Relaxed structures from a DFT study of interstitial C in Si3N4 (P63/m)

They can include metastable forms, forms that only their symmetry keeps from distorting, and reference structures, such as a clean host or a free molecule. Many lattices were held, and may come from another functional. Learned potentials proposed many of the starting structures, and made any amorphous part.

A supercell with the defect (1 C, 48 N and 36 Si atoms, charge +2), relaxed in r2SCAN:
85
Lattice="3.8027 -6.5865 -5.8122 3.8027 6.5865 -5.8122 7.6055 0 5.8122" pbc="T T T"
N 6.236 -1.967 -9.445
N 9.98 -0.208 -9.437
N 6.629 2.193 -9.438
Si 5.406 -1.543 -7.985
Si 10.007 -1.19 -8.013
N 8.981 1.953 -7.952
Si 7.411 2.7 -7.961
N 6.537 2.217 -6.551
Si 7.819 -2.687 -6.541
N 6.244 -1.964 -6.536
N 9.973 -0.272 -6.549
Si 5.167 1.165 -6.536
Si 9.685 1.396 -6.48
N 5.202 -4.607 -5.069
Si 3.644 -3.884 -5.081
N 3.825 -2.182 -5.082
N 8.624 -2.214 -5.078
N 11.415 -2.215 -5.086
Si 13.001 -1.575 -5.084
Si 5.419 -1.504 -5.086
Si 10.023 -1.211 -5.085
N 5.204 0.216 -5.092
N 12.877 0.201 -5.084
C 11.134 1.721 -5.073
N 8.824 1.957 -5.087
Si 7.282 2.739 -5.08
N 4.816 4.405 -5.095
N 7.579 4.425 -5.085
Si 6.195 5.458 -5.089
N 11.441 2.24 -3.82
Si 9.681 1.397 -3.69
N 3.79 2.195 -3.663
Si 6.015 -5.077 -3.605
N 10.398 -4.417 -3.634
Si 7.81 -2.683 -3.626
N 6.241 -1.961 -3.628
N 9.975 -0.271 -3.621
N 2.409 -0.196 -3.627
Si 12.964 1.085 -3.601
Si 5.161 1.156 -3.631
N 6.535 2.205 -3.625
Si 4.015 3.9 -3.64
N 10.024 4.619 -3.639
N 7.605 -4.398 -3.542
Si 11.228 -3.908 -2.203
N 3.813 -2.184 -2.173
N 8.632 -2.199 -2.167
N 11.42 -2.2 -2.176
Si 5.397 -1.504 -2.188
Si 10.04 -1.18 -2.161
Si 2.442 -1.133 -2.173
N 5.206 0.21 -2.181
N 12.828 0.199 -2.174
N 8.968 1.942 -2.218
Si 7.378 2.665 -2.189
N 4.814 4.385 -2.188
N 7.601 4.379 -2.187
Si 9.179 5.042 -2.178
Si 9.158 -5.502 -0.754
Si 9.807 1.514 -0.756
N 11.394 2.201 -0.819
N 10.432 -4.4 -0.726
Si 7.829 -2.532 -0.714
N 6.223 -1.961 -0.718
N 2.377 -0.193 -0.727
N 10.021 -0.205 -0.735
Si 5.183 1.157 -0.73
Si 2.219 1.528 -0.726
N 3.805 2.191 -0.718
N 6.591 2.165 -0.732
Si 11.619 3.914 -0.733
N 10.032 4.616 -0.733
N 7.632 -4.356 -0.523
N 8.643 -2.111 0.729
Si 5.362 -1.501 0.726
Si 10.079 -1.119 0.731
N 5.206 0.216 0.73
N 8.987 1.964 0.706
Si 7.399 2.651 0.715
Si 7.838 -2.52 2.178
Si 5.189 1.164 2.172
Si 9.815 1.524 2.168
N 8.633 -2.16 3.632
N 5.221 0.198 3.628
N 8.994 1.978 3.627

A supercell with the defect (1 C, 48 N and 36 Si atoms, charge +2), relaxed in HSE06:
85
Lattice="3.8027 -6.5865 -5.8122 3.8027 6.5865 -5.8122 7.6055 0 5.8122" pbc="T T T"
N 6.236 -1.967 -9.446
N 9.982 -0.207 -9.439
N 6.627 2.191 -9.439
Si 5.406 -1.545 -7.985
Si 10.009 -1.189 -8.014
N 8.98 1.955 -7.954
Si 7.41 2.7 -7.962
N 6.538 2.214 -6.552
Si 7.82 -2.687 -6.54
N 6.244 -1.966 -6.537
N 9.974 -0.27 -6.55
Si 5.166 1.164 -6.535
Si 9.683 1.397 -6.483
N 5.201 -4.608 -5.069
Si 3.642 -3.885 -5.082
N 3.825 -2.182 -5.083
N 8.624 -2.212 -5.077
N 11.415 -2.215 -5.087
Si 13.002 -1.575 -5.085
Si 5.419 -1.506 -5.086
Si 10.024 -1.208 -5.086
N 5.202 0.215 -5.091
N 12.871 0.201 -5.083
C 11.14 1.724 -5.073
N 8.832 1.964 -5.087
Si 7.285 2.737 -5.082
N 4.818 4.404 -5.094
N 7.58 4.425 -5.086
Si 6.197 5.458 -5.09
N 11.436 2.239 -3.826
Si 9.679 1.398 -3.688
N 3.79 2.195 -3.663
Si 6.015 -5.075 -3.605
N 10.397 -4.416 -3.635
Si 7.811 -2.683 -3.626
N 6.241 -1.962 -3.628
N 9.974 -0.27 -3.621
N 2.408 -0.195 -3.628
Si 12.962 1.082 -3.601
Si 5.161 1.155 -3.631
N 6.536 2.203 -3.626
Si 4.016 3.9 -3.639
N 10.026 4.621 -3.64
N 7.605 -4.397 -3.539
Si 11.226 -3.908 -2.203
N 3.813 -2.185 -2.174
N 8.633 -2.199 -2.166
N 11.42 -2.201 -2.176
Si 5.397 -1.504 -2.188
Si 10.04 -1.179 -2.161
Si 2.443 -1.133 -2.174
N 5.205 0.209 -2.18
N 12.826 0.198 -2.173
N 8.968 1.943 -2.216
Si 7.377 2.666 -2.189
N 4.814 4.386 -2.187
N 7.602 4.379 -2.189
Si 9.18 5.042 -2.179
Si 9.156 -5.504 -0.753
Si 9.807 1.515 -0.754
N 11.395 2.2 -0.82
N 10.43 -4.401 -0.726
Si 7.829 -2.532 -0.712
N 6.224 -1.959 -0.719
N 2.378 -0.192 -0.728
N 10.02 -0.204 -0.736
Si 5.182 1.157 -0.729
Si 2.218 1.529 -0.725
N 3.805 2.192 -0.716
N 6.589 2.166 -0.733
Si 11.62 3.912 -0.732
N 10.033 4.616 -0.735
N 7.627 -4.357 -0.516
N 8.646 -2.113 0.729
Si 5.363 -1.502 0.725
Si 10.08 -1.118 0.73
N 5.205 0.216 0.731
N 8.987 1.965 0.707
Si 7.398 2.652 0.714
Si 7.839 -2.521 2.178
Si 5.188 1.164 2.173
Si 9.815 1.525 2.169
N 8.634 -2.162 3.633
N 5.22 0.198 3.629
N 8.994 1.978 3.628

A supercell with the defect (1 C, 48 N and 36 Si atoms, charge +2), relaxed in PBEsol:
85
Lattice="3.8027 -6.5865 -5.8122 3.8027 6.5865 -5.8122 7.6055 0 5.8122" pbc="T T T"
N 6.248 -1.966 -9.447
N 9.985 -0.193 -9.438
N 6.615 2.188 -9.437
Si 5.413 -1.558 -7.984
Si 10.018 -1.177 -8.015
N 8.973 1.966 -7.952
Si 7.396 2.7 -7.959
N 9.981 -0.259 -6.552
Si 7.836 -2.688 -6.541
N 6.254 -1.975 -6.536
Si 5.154 1.152 -6.533
Si 9.685 1.414 -6.478
N 6.522 2.213 -6.55
N 5.193 -4.596 -5.069
Si 3.626 -3.884 -5.081
N 3.824 -2.183 -5.082
N 8.638 -2.21 -5.079
N 11.413 -2.214 -5.086
Si 13.003 -1.585 -5.084
Si 5.424 -1.52 -5.086
Si 10.032 -1.193 -5.086
N 5.194 0.201 -5.09
N 12.848 0.197 -5.084
C 11.141 1.706 -5.075
N 8.818 1.978 -5.087
Si 7.263 2.745 -5.08
N 4.835 4.405 -5.094
N 7.58 4.429 -5.085
Si 6.206 5.473 -5.09
N 11.443 2.234 -3.817
Si 9.682 1.416 -3.692
N 3.788 2.196 -3.665
Si 6.008 -5.06 -3.604
N 10.384 -4.42 -3.635
Si 7.828 -2.686 -3.628
N 6.251 -1.973 -3.628
N 9.98 -0.257 -3.619
N 2.41 -0.183 -3.627
Si 5.15 1.142 -3.63
Si 12.945 1.079 -3.595
N 6.52 2.2 -3.624
Si 4.031 3.9 -3.64
N 10.035 4.604 -3.639
N 7.605 -4.398 -3.537
Si 11.21 -3.906 -2.203
N 3.812 -2.185 -2.172
N 8.649 -2.2 -2.17
N 11.42 -2.2 -2.175
Si 5.403 -1.521 -2.188
Si 10.049 -1.166 -2.16
Si 2.452 -1.121 -2.173
N 5.2 0.194 -2.18
N 12.818 0.185 -2.168
N 8.961 1.956 -2.218
Si 7.364 2.667 -2.189
N 4.828 4.387 -2.188
N 7.602 4.378 -2.188
Si 9.187 5.027 -2.179
Si 9.138 -5.509 -0.761
Si 9.798 1.53 -0.755
N 11.392 2.202 -0.825
N 10.417 -4.404 -0.726
Si 7.846 -2.542 -0.716
N 6.233 -1.977 -0.719
N 2.38 -0.178 -0.728
N 10.022 -0.191 -0.734
Si 5.175 1.144 -0.731
Si 2.212 1.544 -0.725
N 3.806 2.191 -0.715
N 6.577 2.162 -0.733
Si 11.635 3.912 -0.732
N 10.044 4.615 -0.731
N 7.634 -4.362 -0.527
N 8.662 -2.119 0.728
Si 5.372 -1.519 0.725
Si 10.087 -1.107 0.731
N 5.204 0.2 0.728
N 8.978 1.979 0.706
Si 7.382 2.655 0.715
Si 7.855 -2.531 2.18
Si 5.179 1.15 2.17
Si 9.807 1.539 2.168
N 8.65 -2.161 3.635
N 5.213 0.182 3.622
N 8.986 1.992 3.628

A supercell with the defect (1 C, 48 N and 36 Si atoms, charge +2), relaxed in RPBE:
85
Lattice="3.8027 -6.5865 -5.8122 3.8027 6.5865 -5.8122 7.6055 0 5.8122" pbc="T T T"
N 6.248 -1.964 -9.446
N 9.98 -0.195 -9.438
N 6.619 2.188 -9.437
Si 5.413 -1.555 -7.984
Si 10.015 -1.179 -8.016
N 8.974 1.962 -7.952
Si 7.399 2.7 -7.96
N 9.975 -0.262 -6.552
N 6.525 2.212 -6.551
Si 7.834 -2.687 -6.541
N 6.255 -1.969 -6.536
Si 5.156 1.154 -6.534
Si 9.683 1.41 -6.479
N 5.194 -4.6 -5.069
Si 3.63 -3.884 -5.081
N 3.825 -2.181 -5.082
N 8.635 -2.21 -5.079
N 11.413 -2.214 -5.086
Si 13.005 -1.585 -5.084
Si 5.426 -1.516 -5.086
Si 10.029 -1.196 -5.086
N 5.2 0.204 -5.09
N 12.863 0.195 -5.084
C 11.14 1.705 -5.074
N 8.813 1.967 -5.087
Si 7.264 2.743 -5.08
N 4.83 4.407 -5.095
N 7.58 4.428 -5.085
Si 6.203 5.471 -5.089
N 11.444 2.236 -3.811
Si 9.68 1.411 -3.692
N 3.788 2.195 -3.665
Si 6.008 -5.063 -3.604
N 10.388 -4.423 -3.634
Si 7.825 -2.685 -3.628
N 6.252 -1.966 -3.628
N 9.974 -0.261 -3.619
N 2.406 -0.185 -3.626
Si 5.152 1.144 -3.63
Si 12.95 1.08 -3.596
N 6.523 2.199 -3.624
Si 4.028 3.9 -3.64
N 10.033 4.608 -3.639
N 7.606 -4.398 -3.537
Si 11.213 -3.907 -2.203
N 3.813 -2.185 -2.173
N 8.646 -2.198 -2.17
N 11.42 -2.2 -2.175
Si 5.403 -1.518 -2.188
Si 10.047 -1.169 -2.159
Si 2.45 -1.122 -2.173
N 5.205 0.197 -2.18
N 12.822 0.187 -2.17
N 8.961 1.951 -2.218
Si 7.366 2.666 -2.188
N 4.824 4.388 -2.188
N 7.601 4.379 -2.188
Si 9.186 5.03 -2.179
Si 9.144 -5.508 -0.759
Si 9.799 1.527 -0.756
N 11.392 2.202 -0.824
N 10.422 -4.405 -0.726
Si 7.843 -2.538 -0.715
N 6.232 -1.973 -0.719
N 2.375 -0.18 -0.728
N 10.018 -0.193 -0.734
Si 5.177 1.145 -0.73
Si 2.212 1.541 -0.725
N 3.806 2.191 -0.715
N 6.582 2.159 -0.733
Si 11.633 3.913 -0.732
N 10.044 4.617 -0.732
N 7.635 -4.36 -0.533
N 8.657 -2.113 0.729
Si 5.371 -1.516 0.725
Si 10.086 -1.107 0.732
N 5.208 0.203 0.728
N 8.977 1.974 0.706
Si 7.385 2.653 0.715
Si 7.852 -2.526 2.18
Si 5.182 1.152 2.17
Si 9.807 1.536 2.168
N 8.645 -2.157 3.635
N 5.217 0.185 3.623
N 8.986 1.987 3.628
